Relaxed surfaces of PtTe8Y8Ca (R-3)

Miller indices refer to the conventional cell with roughly a = 7.6 Å, c = 32.0 Å. A slab's termination, or an adsorbate's site, needn't be the most stable one. Unless it was free, the lattice is the bulk crystal's, which may come from another functional.

A (2-1-16) slab (3 Ca, 3 Pt, 24 Te and 24 Y atoms), relaxed in RPBE:
54
Lattice="13.2913 0 0 4.4304 13.2626 0 0 0 22.239" pbc="T T F"
Te 6.664 10.993 7.717
Te 2.201 2.072 7.797
Te 6.744 2.123 7.811
Te 2.286 6.566 7.797
Te 6.587 6.605 7.781
Te 11.068 10.93 7.775
Te 11.014 2.162 7.891
Te 11.089 6.642 7.884
Ca 13.301 4.358 8.027
Y 4.205 9.046 8.09
Y 13.479 12.94 8.14
Y 17.489 12.962 8.113
Y 4.453 4.285 8.184
Y 8.838 4.423 8.231
Y 8.842 8.771 8.223
Y 13.557 8.991 8.162
Pt 15.5 10.995 8.235
Y 8.886 13.197 8.432
Y 15.475 10.972 10.975
Y 2.452 1.936 11.098
Y 6.381 1.969 11.14
Te 4.397 4.413 11.095
Te 13.423 4.356 11.073
Y 11.021 6.485 11.147
Ca 6.646 6.574 11.12
Y 2.27 6.662 11.092
Te 8.894 8.734 11.144
Te 4.543 8.882 11.08
Y 6.911 11.179 11.099
Y 10.839 11.212 11.141
Te 4.452 13.182 11.105
Pt 8.861 13.205 11.12
Te 13.27 13.228 11.134
Te 8.748 4.265 11.16
Te 13.16 8.791 11.166
Y 11.108 2.175 11.264
Y 8.836 13.213 13.807
Pt 11.083 2.153 14.004
Y 4.45 4.377 14.016
Y 4.454 8.725 14.008
Y 9.093 0.186 14.126
Y 13.103 0.207 14.099
Y 9.086 4.102 14.149
Y 13.026 4.157 14.077
Y 8.839 8.862 14.055
Ca 13.282 8.79 14.212
Te 15.569 10.985 14.348
Te 2.203 6.505 14.355
Te 11.006 6.582 14.442
Te 6.547 11.024 14.428
Te 11.09 11.075 14.442
Te 2.223 2.217 14.464
Te 6.627 2.155 14.522
Te 6.705 6.543 14.458

A (2-1-16) slab with H added as an adsorbate (3 Ca, 1 H, 3 Pt, 24 Te and 24 Y atoms), relaxed in RPBE with the first 35 atoms held:
55
Lattice="13.2913 0 0 4.4304 13.2626 0 0 0 22.239" pbc="T T F"
Te 2.201 2.072 6.547
Te 2.286 6.566 6.547
Te 6.587 6.605 6.531
Te 11.068 10.93 6.525
Te 6.664 10.993 6.467
Te 6.744 2.123 6.561
Te 11.014 2.162 6.641
Te 11.089 6.642 6.634
Ca 13.301 4.358 6.777
Y 4.205 9.046 6.84
Y 4.453 4.285 6.934
Y 13.557 8.991 6.912
Y 13.479 12.94 6.89
Y 17.489 12.962 6.863
Y 8.838 4.423 6.981
Y 8.842 8.771 6.973
Pt 15.5 10.995 6.985
Y 8.886 13.197 7.182
Y 15.475 10.972 9.725
Y 2.452 1.936 9.848
Te 4.397 4.413 9.845
Te 13.423 4.356 9.823
Y 2.27 6.662 9.842
Te 4.543 8.882 9.83
Y 6.911 11.179 9.849
Y 6.381 1.969 9.89
Te 8.748 4.265 9.91
Y 11.021 6.485 9.897
Ca 6.646 6.574 9.87
Te 8.894 8.734 9.894
Te 13.16 8.791 9.916
Y 10.839 11.212 9.891
Te 4.452 13.182 9.855
Pt 8.861 13.205 9.87
Te 13.27 13.228 9.884
Y 11.108 2.178 10.08
Y 8.825 13.206 12.556
Y 13.111 0.225 12.845
Y 13.029 4.155 12.819
Y 4.435 4.405 12.764
Y 4.444 8.747 12.759
Y 8.838 8.858 12.806
Y 9.036 0.176 12.883
Pt 11.102 2.147 12.852
Y 9.062 4.107 12.906
Ca 13.282 8.792 12.966
Te 2.199 6.525 13.119
Te 15.556 11.007 13.09
Te 2.23 2.225 13.208
Te 6.57 2.168 13.249
Te 6.7 6.555 13.205
Te 11.005 6.571 13.2
Te 6.553 11.021 13.191
Te 11.091 11.074 13.205
H 9.782 2.121 14.023

A (2-1-16) slab with H added as an adsorbate (3 Ca, 1 H, 3 Pt, 24 Te and 24 Y atoms), relaxed in RPBE with the first 35 atoms held:
55
Lattice="13.2913 0 0 4.4304 13.2626 0 0 0 22.239" pbc="T T F"
Te 2.201 2.072 6.547
Te 2.286 6.566 6.547
Te 6.587 6.605 6.531
Te 11.068 10.93 6.525
Te 6.664 10.993 6.467
Te 6.744 2.123 6.561
Te 11.014 2.162 6.641
Te 11.089 6.642 6.634
Ca 13.301 4.358 6.777
Y 4.205 9.046 6.84
Y 4.453 4.285 6.934
Y 13.557 8.991 6.912
Y 13.479 12.94 6.89
Y 17.489 12.962 6.863
Y 8.838 4.423 6.981
Y 8.842 8.771 6.973
Pt 15.5 10.995 6.985
Y 8.886 13.197 7.182
Y 15.475 10.972 9.725
Y 2.452 1.936 9.848
Te 4.397 4.413 9.845
Te 13.423 4.356 9.823
Y 2.27 6.662 9.842
Te 4.543 8.882 9.83
Y 6.911 11.179 9.849
Y 6.381 1.969 9.89
Te 8.748 4.265 9.91
Y 11.021 6.485 9.897
Ca 6.646 6.574 9.87
Te 8.894 8.734 9.894
Te 13.16 8.791 9.916
Y 10.839 11.212 9.891
Te 4.452 13.182 9.855
Pt 8.861 13.205 9.87
Te 13.27 13.228 9.884
Y 11.109 2.172 9.993
Y 8.839 13.221 12.563
Pt 11.085 2.155 12.734
Y 13.1 0.196 12.848
Y 13.042 4.142 12.828
Y 4.441 4.371 12.767
Y 4.448 8.732 12.765
Y 9.095 0.187 12.876
Y 9.093 4.111 12.905
Ca 13.283 8.794 12.979
Te 2.2 6.504 13.098
Te 11.044 6.548 13.141
Y 8.835 8.871 13.123
Te 15.563 10.988 13.088
Te 6.511 11.062 13.126
Te 11.141 11.124 13.135
Te 2.219 2.205 13.221
Te 6.668 6.517 13.168
Te 6.633 2.163 13.267
H 8.867 8.851 15.107
